Relaxed point defects in HfZr2N4 (I-42d)

Each is one defect in a periodic cell, named by the atoms that it adds and removes. Nearby atoms may have rearranged, and its site needn't be the most stable one. Unless it was free, the lattice is the bulk crystal's, which may come from another functional.

One N vacancy (Hf16N63Zr32), relaxed in r2SCAN:
111
Lattice="6.7519 6.7519 -6.7548 13.5038 13.5038 0 0 -13.5038 13.5096" pbc="T T T"
Zr 16.08 15.194 -5.857
N 6.317 5.494 -4.669
N 13.075 12.254 -4.678
N 9.684 8.014 -3.767
N 16.451 14.75 -3.745
Hf 3.382 3.379 -3.352
N 12.24 9.696 -2.978
N 19.002 16.432 -2.97
Zr 5.906 5.059 -2.546
Zr 12.659 11.82 -2.542
N 7.988 6.328 -2.073
N 14.763 13.07 -2.092
Hf 10.095 6.771 -1.662
Hf 16.884 13.495 -1.688
N 2.947 2.118 -1.289
N 9.59 8.885 -1.249
Zr 5.067 2.521 -0.837
Zr 8.453 4.215 -0.849
Zr 11.805 9.284 -0.849
Zr 15.189 10.975 -0.844
N 7.19 2.105 -0.388
N 6.32 4.632 -0.396
N 13.925 8.881 -0.393
N 13.073 11.391 -0.397
Hf 6.738 6.688 -0.032
Hf 13.502 6.761 0.009
Hf 13.51 13.507 -0.006
N 4.636 0.427 0.4
N 8.869 6.335 0.386
N 11.386 7.194 0.413
N 15.622 13.066 0.399
Zr 2.528 1.689 0.841
Zr 10.978 5.067 0.846
Zr 17.722 11.805 0.845
Zr 16.028 8.437 0.857
N 4.63 2.943 1.291
N 8.873 3.815 1.288
N 11.383 9.698 1.296
N 15.629 10.559 1.293
Hf 6.754 3.372 1.689
Hf 13.503 10.12 1.685
N 6.306 -1.225 2.098
N 7.185 1.261 2.093
N 13.069 5.491 2.099
N 13.943 8.003 2.09
Zr 1.696 -0.856 2.53
Zr 8.444 -0.822 2.541
Zr 5.055 0.848 2.538
Zr 8.442 5.901 2.521
Zr 15.191 5.908 2.537
Zr 11.828 7.583 2.557
N 3.804 -1.258 2.982
N 9.693 1.256 2.98
N 10.564 5.49 2.98
N 16.459 8.008 2.975
Hf 3.38 -3.376 3.381
Hf 10.125 3.382 3.368
N 1.258 -2.939 3.774
N 12.256 2.924 3.785
N 8.01 3.81 3.772
N 19.009 9.71 3.777
Zr 5.886 -1.66 4.24
Zr 7.59 1.695 4.227
Zr 12.68 5.033 4.239
Zr 14.356 8.438 4.227
N 7.997 -0.424 4.675
N 5.469 0.452 4.688
N 14.775 6.321 4.678
N 12.265 7.161 4.686
Hf 16.905 6.766 5.047
Hf 10.125 -0.009 5.069
N 2.947 -4.627 5.457
N 3.806 -2.106 5.464
N 9.693 2.12 5.467
N 10.568 4.624 5.468
Zr 5.07 -4.216 5.908
Zr 8.432 -2.528 5.91
Zr 11.761 2.503 5.897
Zr 15.243 4.274 5.912
N 7.196 -4.629 6.344
N 6.312 -2.113 6.365
N 13.108 4.523 6.374
Hf 13.5 6.745 6.756
N 4.642 -6.313 7.14
N 11.397 0.443 7.133
N 8.875 -0.434 7.153
N 15.626 6.318 7.158
Zr 2.531 -5.065 7.593
Zr 10.965 -1.691 7.607
Zr 17.748 5.071 7.604
N 4.633 -3.809 8.049
N 11.405 2.933 8.045
N 15.589 3.78 8.015
N 8.868 -2.94 8.051
Hf 6.748 -3.364 8.437
Hf 13.504 3.434 8.51
N 13.952 1.302 8.726
N 7.188 -5.493 8.836
Zr 5.056 -5.904 9.286
Zr 11.836 0.87 9.255
N 3.799 -8.02 9.725
N 10.562 -1.255 9.73
Hf 10.117 -3.373 10.126
N 1.259 -9.689 10.528
N 8 -2.941 10.545
Zr 7.575 -5.077 10.917
Zr 14.353 1.682 10.972
N 5.494 -6.321 11.422
N 12.264 0.452 11.399
N 3.809 -8.872 12.216
N 10.592 -2.11 12.207
